Relaxed point defects in Sc2GeTe4 (C2/m)

Each is one defect in a periodic cell, named by the atoms that it adds and removes. Nearby atoms may have rearranged, and its site needn't be the most stable one. Unless it was free, the lattice is the bulk crystal's, which may come from another functional.

One Te vacancy (Ge9Sc18Te35), relaxed in r2SCAN:
62
Lattice="0 -12.4875 0 -8.355 6.2437 7.1077 -12.9538 12.4875 -7.0589" pbc="T T T"
Ge -12.897 0 -7.022
Sc -9.745 6.244 -5.278
Sc -9.839 -2.32 -5.132
Sc -9.839 2.321 -5.132
Te -11.399 0 -4.466
Te -11.681 4.245 -4.353
Te -11.681 8.243 -4.353
Te -8.453 -2.078 -2.62
Te -8.453 2.079 -2.62
Te -15.548 4.128 -2.598
Te -8.597 6.244 -2.559
Te -15.548 8.36 -2.598
Te -15.587 12.488 -2.559
Sc -17.39 6.244 -1.939
Sc -10.324 0 -1.718
Sc -10.344 4.069 -1.728
Sc -10.344 8.419 -1.728
Sc -17.413 10.425 -1.698
Sc -17.413 14.55 -1.698
Te -5.142 -4.175 -0.838
Te -5.145 0 -0.8
Te -12.233 2.033 -0.802
Te -5.142 4.175 -0.838
Te -12.263 6.244 -0.797
Te -12.233 10.455 -0.802
Te -19.384 12.488 -0.817
Te -19.236 8.26 -0.735
Te -19.236 16.716 -0.735
Ge -14.613 4.847 -0.11
Ge -7.147 6.244 -0.12
Ge -14.613 7.641 -0.11
Ge -14.12 0 0.028
Ge -7.107 -2.062 0.078
Ge -7.107 2.062 0.078
Te -1.912 -6.243 0.845
Te -1.934 -10.404 0.881
Te -9.065 -4.167 0.889
Te -1.934 -2.083 0.881
Te -9.011 0 0.926
Te -16.208 2.084 0.938
Te -9.065 4.168 0.889
Te -16.208 10.404 0.938
Sc -3.876 -8.329 1.771
Sc -3.876 -4.158 1.771
Sc -11.019 -2.102 1.831
Sc -3.872 0 1.836
Sc -11.019 2.103 1.831
Sc -11.023 6.244 1.933
Te -5.696 -6.243 2.621
Te -5.681 -2.098 2.674
Te -12.815 0 2.69
Te -5.681 2.099 2.674
Te -12.814 4.163 2.712
Te -12.814 8.325 2.712
Te -9.714 -2.087 4.483
Te -9.714 2.088 4.483
Te -9.69 6.244 4.522
Sc -11.548 0 5.299
Sc -11.559 4.175 5.296
Sc -11.559 8.313 5.296
Ge -8.389 -2.074 7.056
Ge -8.389 2.074 7.056
